Relaxed structures from a DFT study of a free-standing 0.23 nm thick (111) film of Al (Fm-3m); 1 atomic layer

They can include metastable forms, forms that only their symmetry keeps from distorting, and reference structures, such as a clean host or a free molecule. Many lattices were held, and may come from another functional.

A film (1 Al atom), relaxed in PBEsol:
1
Lattice="2.8202 0 0 1.4101 2.4424 0 0 0 15" pbc="T T F"
Al 0 0 7.5

A film (1 Al atom), relaxed in r2SCAN:
1
Lattice="2.8202 0 0 1.4101 2.4424 0 0 0 15" pbc="T T F"
Al 0 0 7.5
